Relaxed structures: amorphous Ta52Ba27Te21 oxide

A learned potential made each cell by melting and quenching, and DFT then relaxed it at 0 K.

A cell of the glass, with its volume free (Ba9O68Ta18Te7), relaxed in r2SCAN+rVV10:
102
Lattice="11.7482 0 0 0 11.7482 0 0 0 11.7482" pbc="T T T"
O 0.795 1.503 0.003
Ta 8.957 6.494 0.102
Ba 0.035 8.406 0.068
O 5.639 0.997 0.245
O 8.916 4.486 0.622
O 6.482 3.531 0.664
Ta 3.617 8.44 0.775
Te 4.851 2.71 1.034
Ta 0.123 4.985 1.082
O 8.815 11.111 1.144
O 4.482 10.291 1.218
O 3.946 4.578 1.269
Ba 1.899 11.49 1.38
O 10.525 6.384 1.564
O 2.043 8.919 1.562
O 9.115 2.11 1.741
O 8.098 6.781 1.831
O 4.717 7.579 1.937
O 1.312 5.882 2.039
Ba 6.993 9.124 2.046
O 11.697 3.43 2.109
Te 8.15 3.706 2.123
O 11.138 11.197 2.496
Ta 9.375 0.351 2.705
O 10.644 8.352 3.029
O 1.746 1.361 3.294
O 9.337 4.831 3.316
Ta 9.473 6.748 3.316
O 7.436 0.703 3.378
Ba 3.522 5.719 3.542
Ta 0.408 2.478 3.782
O 10.444 1.615 3.936
O 6.32 5.393 3.955
Ta 11.018 9.876 4.055
O 9.296 10.824 4.146
O 5.958 9.707 4.228
O 8.094 7.857 4.286
O 1.399 4.058 4.36
O 1.062 10.073 4.53
Te 6.369 1.682 4.594
O 10.371 6.585 5.044
Ta 6.894 8.881 5.479
Ba 2.513 0.2 5.577
O 5.283 0.435 5.564
Ta 6.487 5.469 5.737
O 0.677 2.094 5.758
O 10.649 9.202 5.841
O 7.577 1.991 5.915
O 5.03 4.284 5.968
O 8.275 4.924 6.035
O 10.97 4.318 6.099
O 5.95 7.28 6.085
Ta 1.121 4.044 6.316
O 1.981 5.694 6.321
O 8.115 10.055 6.392
Ta 9.828 5.81 6.699
Ba 1.195 8.094 6.729
Ba 9.909 1.885 6.894
O 5.67 9.76 6.95
O 2.849 3.249 7.06
O 8.94 7.485 7.24
Ta 9.524 9.352 7.49
Te 5.758 11.531 7.562
Te 3.983 4.664 7.721
O 10.361 11.153 7.705
O 3.875 0.024 7.782
O 11.276 6.241 8.031
O 6.522 5.578 8.078
O 1.551 11.109 8.054
O 3.251 8.781 8.192
O 0.477 3.717 8.287
O 9.471 4.473 8.407
O 5.133 3.419 8.621
O 11.208 8.972 8.595
Ba 6.081 8.048 9.135
Ta 11.688 10.78 9.106
O 8.504 9.561 9.157
Ta 3.111 10.3 9.168
Ta 11.041 4.785 9.314
O 5.325 10.675 9.331
O 11.407 1.033 9.403
Ba 2.277 2.039 9.44
O 2.84 4.662 9.38
Te 6.572 4.538 9.651
O 8.428 0.406 10.19
O 1.46 10.026 10.251
O 5.132 5.532 10.444
O 7.687 6.141 10.495
O 3.431 -0.001 10.695
O 10.806 3.373 10.684
O 4.087 9.199 10.742
O 10.673 10.619 10.809
O 10.761 5.98 10.933
Ta 8.653 10.537 10.896
Te 10.795 1.543 11.163
O 3.965 3.001 11.151
Ta 3.299 5.058 11.217
Ta 5.123 11.076 11.341
O 1.378 4.616 11.415
O 6.8 10.025 11.354
O 2.945 6.9 11.496
O 9.111 8.351 11.621

A cell of the glass, with its volume free (Ba9O68Ta18Te7), relaxed in r2SCAN+rVV10:
102
Lattice="11.7208 0 0 0 11.7208 0 0 0 11.7208" pbc="T T T"
O 1.205 11.012 0.162
O 6.004 9.943 0.476
O 3.905 11.717 0.633
O 1.237 1.752 0.882
Ta 11.035 2.367 0.952
O 11.449 4.17 1.038
Te 6.079 4.649 0.979
Ba 9.819 6.25 0.999
Ta 5.899 8.103 1.041
O 10.407 0.343 1.161
O 10.939 9.239 1.35
Ba 1.998 8.129 1.596
O 7.653 8.16 1.602
O 9.177 2.7 1.691
Ba 2.19 4.256 1.719
Ta 11.662 10.848 1.8
O 5.277 6.193 1.889
O 4.877 3.448 1.97
O 7.516 4.824 2.451
O 4.831 8.472 2.597
O 0.311 6.512 2.717
O 1.49 10.512 3.045
O 0.224 2.088 3.158
Ta 8.514 3.428 3.28
O 6.806 2.285 3.408
O 3.066 2.377 3.602
Ba 8.781 9.23 3.627
Ba 4.131 10.829 3.592
O 10.853 10.888 3.572
O 6.989 11.074 3.631
O 10.123 4.356 3.673
Te 4.766 3.164 3.919
Ta 4.672 6.875 3.902
O 2.94 7.389 3.941
O 4.169 5 3.98
Ta 11.427 5.655 4.202
O 1.185 4.389 4.381
O 9.845 6.876 4.415
O 6.489 7.746 4.454
O 8.957 1.892 4.563
Ta 7.059 0.796 4.718
Ta 1.138 2.46 4.677
Ta 0.608 10.66 4.908
O 7.721 4.348 5.039
O 5.272 0.96 5.213
O 1.439 0.629 5.282
O 2.242 9.936 5.472
O 11.329 9.051 5.625
O 11.31 2.543 5.871
O 4.681 6.923 5.888
O 0.071 6.366 5.958
O 5.283 9.743 6.042
O 8.518 8.56 6.125
O 10.714 11.576 6.072
Ta 10.171 7.622 6.22
O 8.04 0.429 6.315
Ta 9.749 1.559 6.322
Te 6.239 8.184 6.307
O 2.532 2.772 6.407
Ba 2.202 7.69 6.518
Te 7.845 4.658 6.845
O 9.312 5.817 7.099
Te 3.881 3.799 7.169
Ba 3.448 0.005 7.295
O 8.825 3.079 7.284
O 0.429 10.588 7.915
Te 10.272 10.717 7.941
O 4.742 2.347 8.048
O 10.437 7.845 8.112
O 9.947 0.86 8.244
O 2.475 9.611 8.688
O 7.382 6.774 8.778
O 3.178 4.197 8.852
O 4.608 7.172 8.904
O 5.983 4.351 9.009
O 2.085 6.877 9.092
Ta 9.353 6.696 9.369
O 1.788 0.378 9.74
Ta 5.905 6.101 9.725
O 4.694 9.876 9.764
Ba 8.429 2.44 9.936
Ta 3.313 8.321 9.894
Ta 0.988 10.358 9.886
O 10.783 10.459 9.948
O 4.237 0.957 10.056
Ta 4.65 3.027 10.062
O 8.965 5.039 10.127
Te 1.119 5.54 10.055
O 11.219 6.465 10.261
O 6.992 11.706 10.342
O 9.014 7.879 10.686
O 1.645 8.797 10.828
O 10.693 2.242 10.921
Ta 5.316 11.225 10.869
O 6.067 2.579 11.114
O 4.726 4.877 11.105
O 3.081 2.806 11.234
Ta 2.515 0.951 11.448
O 6.529 6.737 11.416
O 4.137 8.04 11.572
Ba 8.73 10.218 11.648
O 1.836 6.055 11.665

A cell of the glass, with its volume free (Ba10O69Ta18Te7), relaxed in r2SCAN+rVV10:
104
Lattice="11.9666 0 0 0 11.9666 0 0 0 11.9666" pbc="T T T"
Ta 4.157 5.229 0.052
O 6.976 8.801 0.199
Ba 8.989 10.427 0.206
O 2.901 0.991 0.361
O 2.483 3.686 0.378
O 11.659 10.413 0.746
Ta 1.004 5.114 0.812
O 9.573 4.047 1.028
Ta 1.62 2.05 1.128
O 9.983 8.235 1.148
Te 5.449 8.383 1.116
Ta 11.807 8.293 1.229
O 0.376 3.648 1.781
O 4.882 4.783 1.834
O 0.079 6.457 1.862
O 0.101 0.999 2.013
Ba 8.691 6.3 2.109
O 7.62 11.551 2.072
O 5.092 10.096 2.204
Ba 9.325 1.755 2.303
Te 5.337 2.542 2.401
Ta 0.112 11.085 2.462
O 6.454 7.614 2.555
O 2.364 5.289 2.699
O 0.741 9.176 2.697
O 2.057 11.495 2.737
O 7.085 2.87 2.819
O 2.401 2.158 2.943
O 10.313 11.088 3.201
Ta 6.297 11.221 3.207
O 5.168 0.794 3.33
Ta 3.995 5.304 3.585
O 4.172 7.248 3.571
O 4.61 3.353 3.961
Ba 2.916 9.464 4.115
Ta 1.792 0.883 4.2
Ba 0.401 5.266 4.434
O 6.418 9.593 4.395
O 10.288 6.936 4.452
O 0.413 11.387 4.535
Ta 5.935 7.566 4.617
O 7.249 0.076 4.827
O 5.693 5.679 4.771
O 8.871 9.796 4.82
O 10.235 1.165 4.935
O 7.768 7.346 5.043
O 1.545 7.457 5.113
Ta 10.454 11.038 5.211
O 3.07 0.4 5.343
O 0.742 2.215 5.314
O 3.12 5.081 5.377
Ta 9.498 8.053 5.656
O 11.028 9.32 5.909
Ta 7.303 10.57 6.035
Ba 5.207 1.499 6.151
O 5.085 8.155 6.243
O 5.265 10.75 6.158
Te 11.227 1.814 6.453
O 2.667 9.322 6.674
O 9.168 11.41 6.677
O 11.561 0.019 6.814
Ta 1.468 7.525 6.917
Te 4.204 5.253 6.954
O 0.159 6.291 7.146
O 8.158 9.193 7.203
O 9.447 6.935 7.293
Te 9.016 5.067 7.414
Ta 4.384 9.748 7.494
O 3.833 3.542 7.55
O 2.896 6.465 7.723
O 7.055 11.493 7.781
O 7.3 5.282 7.996
O 0.562 8.903 8.16
Te 1.445 10.599 8.218
O 4.364 11.685 8.32
O 0.447 1.925 8.481
Ta 8.852 10.613 8.58
O 5.582 9.333 8.855
O 9.937 4.835 9.008
O 2.904 9.786 9.117
O 10.085 11.936 9.328
O 9.515 9.163 9.5
Ba 11.202 7.184 9.648
Ta 5.768 11.364 9.657
Ba 7.181 7.356 9.788
Ta 11.557 1.159 9.903
Ba 3.298 2.215 9.879
O 0.747 11.364 9.855
O 6.054 1.299 10.023
O 7.612 10.848 10.05
Te 8.037 1.86 10.176
O 10.216 2.491 10.346
O 4.541 4.261 10.558
O 7.874 3.646 10.767
O 4.9 10.856 11.142
Ta 9.71 4.401 11.208
O 9.084 6.135 11.259
O 0.586 1.698 11.394
O 11.713 4.967 11.355
O 0.683 8.181 11.591
Ba 2.509 10.38 11.747
O 8.333 1.089 11.813
O 5.417 6.614 11.804
O 2.515 6.165 11.959

A cell of the glass, with its volume free (Ba9O68Ta18Te7), relaxed in r2SCAN+rVV10:
102
Lattice="11.7885 0 0 0 11.7885 0 0 0 11.7885" pbc="T T T"
Ta 1.569 8.533 0.184
O 7.74 2.467 0.329
O 2.342 6.775 0.313
O 5.358 0.948 0.462
O 1.557 2.417 0.537
O 4.527 4.495 0.483
Te 4.111 10.861 0.484
O 10.496 1.707 0.709
Ta 10.375 8.363 0.662
O 11.626 4.678 0.791
O 8.417 11.717 1.307
O 9.435 7.05 1.48
O 2.051 9.939 1.457
Ta 6.862 1.055 1.573
Ba 7.002 8.008 1.645
O 0.297 0.211 1.696
Ba 9.249 4.223 1.834
O 0.361 8.282 1.754
O 10.387 9.988 1.81
Ta 1.057 3.852 1.88
Ta 10.086 0.266 2.2
O 2.382 4.986 2.29
O 6.112 11.378 2.56
Ta 0.547 10.048 2.776
O 6.668 2.342 2.945
O 7.102 5.694 3.005
Ba 4.8 4.405 3.077
O 1.881 2.361 3.182
O 5.252 8.986 3.186
O 9.241 1.564 3.292
O 11.6 3.795 3.385
Te 3.294 0.674 3.826
O 1.855 11.306 3.799
O 10.95 11.271 3.751
O 7.849 9.49 4.085
O 0.846 9 4.203
Ta 6.048 10.266 4.171
O 8.603 4.007 4.531
O 9.079 7.069 4.691
O 7.055 0.319 4.836
Ta 7.861 1.965 4.804
Te 0.857 2.694 4.783
Ta 7.825 5.706 4.767
O 4.386 11.256 4.857
O 6.014 6.571 5.182
O 1.624 4.28 5.301
Ba 0.114 6.663 5.251
O 2.664 1.507 5.415
Ta 8.939 9.027 5.672
O 6.431 2.924 5.756
O 10.717 8.818 5.868
O 5.863 9.301 6.022
Ba 0.205 11.045 6.033
O 9.02 1.636 6.27
O 8.974 10.798 6.363
O 3.809 7.437 6.611
O 7.955 5.718 6.772
Te 5.718 7.548 6.774
O 8.262 8.363 7.283
O 0.97 2.167 7.415
Ba 4.452 11.531 7.425
Ba 2.837 4.322 7.52
O 5.366 4.778 7.599
O 10.667 4.979 7.596
O 1.758 9.584 7.561
O 6.821 0.928 7.744
Ta 6.049 3.092 7.679
Ta 8.567 0.296 7.783
O 1.476 6.658 7.759
O 4.385 2.253 7.979
O 10.711 0.393 8.122
Ta 2.665 8.008 8.122
O 8.009 3.478 8.185
Ta 8.986 5.185 8.237
Te 11.126 2.259 8.287
O 4.346 9.26 8.652
O 10.719 9.111 8.876
O 8.306 10.53 8.863
O 9.178 6.799 9.232
Ta 8.714 8.7 9.258
Te 0.426 10.07 9.418
O 8.844 1.324 9.555
O 3.785 7.064 9.562
O 6.859 8.3 9.635
O 6.214 2.984 9.784
O 1.613 8.6 9.854
O 0.093 2.468 10.032
O 2.76 4.692 10.146
Ba 0.134 5.386 10.115
O 9.159 4.34 10.222
Ta 8.019 2.821 10.268
Ta 5.098 8.547 10.263
Ba 3.859 2.37 10.682
O 3.126 11.678 10.929
O 9.058 8.919 11.164
Ta 3.74 5.827 11.273
O 11.628 7.496 11.334
O 0.158 9.986 11.336
O 5.656 10.128 11.292
O 5.315 7.043 11.51
O 3.485 9.079 11.507
Te 0.341 1.091 11.708

A cell of the glass, with its volume free (Ba9O65Ta16Te8), relaxed in r2SCAN+rVV10:
98
Lattice="11.6955 0 0 0 11.6955 0 0 0 11.6955" pbc="T T T"
O 3.887 7.981 0.029
O 0.503 7.321 0.295
Te 5.167 2.573 0.506
Te 10.661 6.335 0.525
O 9.302 8.444 0.601
O 0.398 0.197 0.752
Ba 6.684 6.201 0.785
O 3.783 10.369 0.841
O 3.426 1.682 1.132
Te 11.427 1.866 1.057
O 4.51 4.245 1.066
O 9.597 1.442 1.636
O 5.801 8.908 1.595
Te 3.973 8.508 1.847
O 2.039 4.804 1.936
O 7.129 4.122 2.23
Te 2.995 0.31 2.339
O 4.464 6.547 2.259
Ta 3.574 4.967 2.809
Ba 8.429 9.158 2.894
O 4.673 0.008 3.163
O 7.542 6.821 3.444
O 10.935 0.463 3.559
Ta 9.422 1.721 3.641
O 10.005 3.393 3.606
O 2.551 1.591 3.727
Ta 6.57 3.409 3.749
O 4.668 3.607 3.715
O 7.48 1.73 3.761
O 2.753 5.929 4.337
O 11.547 6.142 4.318
Te 1.313 7.208 4.344
O 6.903 10.614 4.304
O 3.985 9.231 4.535
Ta 5.053 10.645 4.849
O 7.222 4.475 5.092
O 9.507 10.629 5.151
O 1.32 11.174 5.201
Ta 7.434 6.519 5.271
Ta 11.214 0.07 5.44
Ta 2.368 1.374 5.648
O 9.71 1.512 5.604
O 0.499 1.778 5.743
O 7.991 8.391 5.658
O 3.968 0.177 5.857
Ba 10.999 4.111 5.946
O 5.79 6.716 5.975
O 3.142 2.976 6.1
Ta 7.848 10.238 6.092
O 1.405 7.635 6.191
O 8.817 5.911 6.57
O 5.872 10.052 6.583
O 7.297 0.565 6.678
Te 3.612 4.861 6.712
O 1.669 4.953 6.78
Ba 2.381 9.849 7.183
O 11.223 10.868 7.185
Te 8.259 1.994 7.406
O 2.256 0.888 7.646
O 10.968 6.552 7.833
O 8.67 10.158 7.78
Ta 1.197 6.58 7.981
O 4.596 3.882 8.092
O 3.286 6.293 8.058
O 0.136 2.527 8.405
Ta 9.164 6.051 8.431
Ba 5.649 7.679 8.399
Ba 4.924 0.556 8.536
O 9.33 0.999 8.604
O 7.402 5.108 8.702
O 6.929 2.301 8.774
Ta 10.176 10.824 8.809
O 8.291 7.696 8.865
O 1.595 8.101 8.936
O 9.921 4.331 8.984
Ta 1.462 1.194 9.373
O 0.912 5.223 9.353
Ta 5.968 4.14 9.498
O 10.583 9.118 9.566
O 4.533 9.745 9.565
O 0.068 11.625 9.655
Ta 11.529 3.688 9.848
O 2.744 0.136 10.127
O 5.253 5.687 10.203
O 4.554 2.721 10.432
O 8.872 10.656 10.411
O 1.51 2.747 10.535
Ta 8.842 8.722 10.514
O 9.642 6.634 10.57
O 6.875 8.763 10.839
O 10.656 2.245 11.034
Ba 8.197 1.369 11.085
Ba 2.738 5.54 11.112
Ba 1.329 9.69 11.093
O 5.979 11.567 11.107
O 6.759 3.647 11.223
Ta 5.29 9.885 11.237
O 11.348 4.681 11.645

A cell of the glass, with its volume free (Ba9O68Ta18Te7), relaxed in r2SCAN+rVV10:
102
Lattice="11.6599 0 0 0 11.6599 0 0 0 11.6599" pbc="T T T"
Te 7.27 6.595 0.233
O 6.415 8.328 0.246
O 0.433 0.561 0.265
O 3.494 7.9 0.27
O 1.899 2.646 0.558
O 1.701 5.995 0.553
Ta 11.466 2.253 0.9
O 11.242 4.235 1.023
O 5.275 5.704 0.966
Ta 3.556 6.394 1.314
Ta 7.407 9.693 1.356
O 3.005 0.723 1.687
O 11.008 6.871 1.735
O 9.917 1.684 1.852
O 7.954 11.437 1.924
Te 0.52 5.487 2.023
Ba 6.954 3.4 2.058
O 3.146 4.44 2.053
O 1.173 9.315 2.06
O 8.377 8.544 2.275
O 5.716 10.063 2.384
Ta 2.907 2.553 2.459
O 0.737 2.208 2.688
O 10.573 10.69 2.813
O 4.688 2.449 3.025
O 3.426 7.092 3.01
Te 4.051 9.336 3.005
Te 0.798 10.877 2.95
Ta 9.138 0.523 3.271
O 7.193 5.595 3.835
O 7.893 1.716 3.938
Ba 10.508 8.255 3.899
O 2.404 2.824 4.345
O 11.413 4.152 4.334
O 3.53 10.727 4.257
O 10.579 1.243 4.449
O 5.018 8.487 4.424
Ba 4.24 5.055 4.598
O 0.976 10.002 4.644
Ta 0.462 2.342 4.679
O 8.57 10.777 4.709
Ba 5.612 0.678 4.875
O 9.809 5.882 5.263
Ta 7.909 6.078 5.409
O 8.229 8.054 5.405
O 1.272 0.854 5.68
Ta 2.343 10.901 5.983
O 5.007 3.026 6.127
Ta 11.395 5.027 6.101
O 1.718 5.096 6.058
O 6.254 6.742 6.346
Ta 5.08 8.467 6.347
Ta 8.429 9.757 6.304
O 7.442 4.43 6.399
O 6.434 9.837 6.397
O 0.085 3.06 6.501
O 3.708 6.895 6.466
O 0.318 6.991 6.65
O 10.273 9.105 6.582
O 3.599 0.388 6.684
O 3.569 9.454 6.698
Te 9.114 1.728 6.75
O 7.225 1.616 7.033
O 9.293 11.555 7.111
Ba 2.699 2.68 7.324
O 1.086 10.302 7.344
Ta 2.146 6.504 7.417
Ta 6.267 3.3 7.454
O 10.451 4.927 7.737
Ta 11.628 8.797 7.897
O 5.222 4.886 8.126
O 8.282 6.504 8.107
O 5.411 7.966 8.331
O 8.166 9.454 8.342
Ta 6.357 6.356 8.381
O 9.558 2.074 8.538
O 1.729 8.028 8.546
O 2.379 5.213 8.678
O 5.21 2.229 8.865
O 7.571 3.775 8.973
Ba 0.051 0.566 9.061
O 10.906 7.248 9.139
Te 9.668 5.901 9.321
O 10.977 9.797 9.301
Te 8.412 10.766 9.663
O 2.329 1.69 9.847
O 6.545 11.15 9.783
Ba 4.241 9.461 10.052
Ta 8.734 3.009 10.294
O 6.343 6.178 10.266
Ta 5.77 1.331 10.424
Ba 3.48 4.095 10.649
O 7.721 1.529 10.842
O 10.55 2.542 10.838
O 8.774 7.067 10.756
O 2.037 10.63 10.759
O 4.387 0.215 11.039
O 8.467 9.899 11.331
Ta 2.44 0.651 11.443
Ba 0.52 8.469 11.407
O 5.404 2.637 11.65
O 8.281 4.218 11.591
